Relaxed crystal structures

BaPd2SbAs (I4/mmm), relaxed in r2SCAN:
{"group": "I4/mmm", "cell": {"a": 4.655, "c": 21.283}, "sites": [["Ba", "4e", 0, 0, 0.13], ["Pd", "4c", 0, 0.5, 0], ["Pd", "4e", 0, 0, 0.2994], ["Sb", "4e", 0, 0, 0.4298], ["As", "4d", 0, 0.5, 0.25]]}

Ba5Sb3 (P63/mcm), no spin, relaxed in r2SCAN:
{"group": "P6_3/mcm", "cell": {"a": 10.116, "c": 7.871}, "sites": [["Ba", "4d", "1/3", "2/3", 0], ["Ba", "6g", 0.2607, 0, 0.25], ["Sb", "6g", 0.6112, 0, 0.25]]}

Ba2Pd (Pnma), relaxed in PBEsol:
{"group": "Pnma", "cell": {"a": 8.307, "b": 5.015, "c": 10.095}, "sites": [["Ba", "4c", -0.0118, 0.25, 0.1637], ["Ba", "4c", 0.3566, 0.25, 0.922], ["Pd", "4c", 0.2562, 0.25, 0.599]]}

BaPdSb2 (Cmcm), relaxed in r2SCAN:
{"group": "Cmcm", "cell": {"a": 4.948, "b": 18.651, "c": 4.938}, "sites": [["Ba", "4c", 0, 0.1068, 0.25], ["Pd", "4c", 0, 0.3127, 0.25], ["Sb", "4c", 0, 0.457, 0.25], ["Sb", "4c", 0, 0.7495, 0.25]]}
